Relaxed structures: TaS2

In TaS2, one Ta atom in 12 (site 1 of 2) was replaced by Ca, Pt or Au. All runs used one cell of 36 atoms, in which the atoms and the lattice relaxed.

Ca substituting for Ta (site 1 of 2) in TaS2 (P63/mmc), 1 in 12, relaxed in r2SCAN+D3(BJ):
{"group": "P-31m", "cell": {"a": 5.88, "c": 23.702}, "sites": [["Ca", "1a", 0, 0, 0], ["S", "6k", 0, 0.3327, 0.8135], ["S", "6k", 0, "1/3", 0.4366], ["S", "6k", 0, 0.3336, 0.6847], ["S", "6k", 0, 0.3644, 0.0645], ["Ta", "1b", 0, 0, 0.5], ["Ta", "2c", "1/3", "2/3", 0], ["Ta", "2d", "1/3", "2/3", 0.5], ["Ta", "2e", 0, 0, 0.2509], ["Ta", "4h", "1/3", "2/3", 0.2507]]}

Ca substituting for Ta (site 1 of 2) in TaS2 (P63/mmc), 1 in 12, relaxed in rVV10:
{"group": "P-31m", "cell": {"a": 5.955, "c": 23.781}, "sites": [["Ca", "1a", 0, 0, 0], ["S", "6k", 0, 0.3327, 0.8145], ["S", "6k", 0, 0.3333, 0.4359], ["S", "6k", 0, 0.3336, 0.6841], ["S", "6k", 0, 0.3634, 0.065], ["Ta", "1b", 0, 0, 0.5], ["Ta", "2c", "1/3", "2/3", 0], ["Ta", "2d", "1/3", "2/3", 0.5], ["Ta", "2e", 0, 0, 0.2507], ["Ta", "4h", "1/3", "2/3", 0.2504]]}

Ca substituting for Ta (site 1 of 2) in TaS2 (P63/mmc), 1 in 12, relaxed in HSE06+D3(BJ):
{"group": "P-31m", "cell": {"a": 5.799, "c": 22.724}, "sites": [["Ca", "1a", 0, 0, 0], ["S", "6k", 0, 0.3323, 0.8163], ["S", "6k", 0, 0.3333, 0.4335], ["S", "6k", 0, 0.3338, 0.6819], ["S", "6k", 0, 0.3633, 0.0674], ["Ta", "1b", 0, 0, 0.5], ["Ta", "2c", "1/3", "2/3", 0], ["Ta", "2d", "1/3", "2/3", 0.5], ["Ta", "2e", 0, 0, 0.251], ["Ta", "4h", "1/3", "2/3", 0.2505]]}

Pt substituting for Ta (site 1 of 2) in TaS2 (P63/mmc), 1 in 12, relaxed in r2SCAN+D3(BJ):
36
Lattice="0 5.7883 -0.0083 -5.0349 -2.8942 0.0042 0 -0.034 23.7976" pbc="T T T"
Pt -0.01 0.219 0.033
S -1.681 -0.84 1.386
S -3.375 2.054 1.382
S -0.01 1.979 1.698
S -1.692 0.929 4.433
S -3.364 3.823 4.429
S -0.01 3.816 4.424
Ta -3.363 -0.032 5.973
Ta -1.693 2.862 5.969
Ta -0.01 5.75 5.959
S -1.684 0.932 7.511
S -3.371 3.826 7.507
S -0.01 3.825 7.505
S -3.367 1.897 10.384
S -0.01 1.897 10.384
S -1.689 4.791 10.38
Ta -3.367 -0.033 11.909
Ta -1.688 2.861 11.904
Ta -0.01 5.756 11.9
S -1.689 0.931 13.429
S -3.367 3.825 13.425
S -0.01 3.826 13.425
S -3.371 1.893 16.302
S -0.01 1.893 16.304
S -1.685 4.787 16.298
Ta -3.364 -0.037 17.843
Ta -1.692 2.857 17.839
Ta -0.01 -0.031 17.851
S -1.691 -0.999 19.385
S -3.365 1.895 19.381
S -0.01 1.905 19.385
S -3.323 -1.934 22.303
S -1.732 0.96 22.299
S -0.01 4.03 22.354
Ta -3.55 -0.137 23.794
Ta -1.506 2.758 23.79

Pt substituting for Ta (site 1 of 2) in TaS2 (P63/mmc), 1 in 12, relaxed in rVV10:
36
Lattice="0 5.8725 0.0022 -5.1042 -2.9363 -0.0011 0 0.0088 23.8416" pbc="T T T"
Pt -0.011 0.259 0.037
S -1.706 -0.847 1.411
S -3.419 2.089 1.413
S -0.011 2.072 1.729
S -1.717 0.964 4.408
S -3.408 3.9 4.409
S -0.011 3.895 4.407
Ta -3.412 -0.016 5.971
Ta -1.714 2.92 5.972
Ta -0.011 5.856 5.966
S -1.709 0.96 7.531
S -3.416 3.896 7.532
S -0.011 3.899 7.53
S -3.413 1.947 10.388
S -0.011 1.947 10.388
S -1.712 4.883 10.389
Ta -3.414 -0.013 11.931
Ta -1.712 2.923 11.932
Ta -0.011 5.86 11.933
S -1.712 0.963 13.474
S -3.413 3.899 13.475
S -0.011 3.899 13.475
S -3.417 1.943 16.332
S -0.011 1.941 16.332
S -1.709 4.879 16.333
Ta -3.412 -0.019 17.889
Ta -1.714 2.918 17.89
Ta -0.011 5.859 17.901
S -3.411 1.937 19.454
S -0.011 1.949 19.457
S -1.715 4.874 19.455
S -3.355 -1.905 22.292
S -1.77 1.031 22.294
S -0.011 4.11 22.426
Ta -3.564 -0.12 23.835
Ta -1.561 2.817 23.836

Pt substituting for Ta (site 1 of 2) in TaS2 (P63/mmc), 1 in 12, relaxed in HSE06+D3(BJ):
36
Lattice="0 5.6985 -0.0182 -4.9676 -2.8493 0.0091 0 -0.0753 22.8798" pbc="T T T"
Ta -3.528 -0.058 0.001
Pt -0.01 0.173 0.03
Ta -1.46 2.791 -0.008
S -1.663 -0.836 1.402
S -3.325 2.014 1.393
S -0.01 1.912 1.689
S -1.664 0.895 4.215
S -3.324 3.744 4.206
S -0.01 3.722 4.197
Ta -1.687 2.806 5.748
Ta -0.01 5.621 5.731
Ta -3.301 -0.043 5.757
S -1.653 0.903 7.296
S -0.01 3.738 7.283
S -3.335 3.752 7.287
S -3.322 1.844 9.911
S -0.01 1.844 9.912
S -1.666 4.693 9.902
Ta -3.323 -0.055 11.449
Ta -1.665 2.795 11.44
Ta -0.01 5.644 11.431
S -1.666 0.896 12.978
S -3.322 3.745 12.969
S -0.01 3.746 12.969
S -3.332 1.842 15.593
S -0.01 1.851 15.596
S -1.656 4.691 15.584
Ta -3.307 -0.06 17.139
Ta -0.01 -0.034 17.149
Ta -1.681 2.789 17.13
S -1.665 -1.001 18.682
S -3.323 1.848 18.673
S -0.01 1.871 18.682
S -1.708 0.894 21.406
S -3.28 3.743 21.397
S -0.01 3.928 21.359

Au substituting for Ta (site 1 of 2) in TaS2 (P63/mmc), 1 in 12, relaxed in r2SCAN+D3(BJ):
36
Lattice="0.0054 5.8526 0.0393 -5.0315 -2.9311 -0.0264 0.03 0.1563 23.7882" pbc="T T T"
Au -4.835 2.83 0.029
Ta -3.561 0.082 0.06
S -1.685 -0.955 1.382
S -5.018 -0.723 1.606
S -3.183 1.942 1.613
S -3.336 -1.845 4.411
S -5.015 1.079 4.434
S -1.662 1.077 4.44
Ta -5.015 -2.835 5.938
Ta -3.342 0.092 5.963
Ta -1.661 3.017 5.984
S -3.342 -1.866 7.484
S -1.664 1.06 7.507
S 0.013 3.99 7.529
S -1.67 -0.894 10.369
S -3.343 2.03 10.386
S 0.009 2.033 10.391
Ta -3.348 0.074 11.888
Ta 0.004 0.077 11.892
Ta -1.669 3.002 11.909
S -1.674 1.046 13.411
S -3.348 3.971 13.428
S 0.005 3.974 13.433
S -3.353 2.014 16.292
S -0.004 2.017 16.293
S -1.676 4.945 16.313
Ta -3.363 0.056 17.813
Ta -1.68 2.988 17.834
Ta 0.003 5.911 17.859
S -3.353 1.994 19.365
S -0.011 1.995 19.359
S -1.68 4.927 19.382
S -3.249 -1.737 22.179
S 0.03 3.766 22.158
S -1.622 1.074 22.446
Ta -1.777 3.125 23.716

Au substituting for Ta (site 1 of 2) in TaS2 (P63/mmc), 1 in 12, relaxed in rVV10:
36
Lattice="0.0056 5.9287 0.0337 -5.102 -2.9692 -0.0291 0.0564 0.1345 23.9038" pbc="T T T"
Au -4.893 2.841 0.036
Ta -3.607 0.107 0.093
S -1.731 -0.996 1.403
S -5.084 -0.756 1.62
S -3.173 1.961 1.643
S -3.365 -1.881 4.42
S -5.067 1.081 4.437
S -1.668 1.078 4.449
Ta -5.07 -2.883 5.967
Ta -3.372 0.083 5.993
Ta -1.668 3.047 6.011
S -3.375 -1.9 7.538
S -5.074 1.064 7.552
S -1.673 1.065 7.56
S -1.679 -0.919 10.405
S -3.376 2.044 10.417
S 0.024 2.047 10.426
Ta -3.383 0.063 11.943
Ta 0.017 0.066 11.951
Ta -1.68 3.029 11.964
S -1.686 1.048 13.49
S -3.383 4.011 13.503
S 0.016 4.014 13.511
S -3.391 2.027 16.349
S 0.007 2.031 16.354
S -1.689 4.996 16.37
Ta -3.4 0.046 17.894
Ta -1.695 3.014 17.914
Ta 0.011 5.976 17.94
S -3.393 2.011 19.468
S -0.004 2.012 19.465
S -1.697 4.98 19.484
S 0.056 3.799 22.247
S -3.276 -1.758 22.254
S -1.646 1.071 22.519
Ta -1.777 3.144 23.759
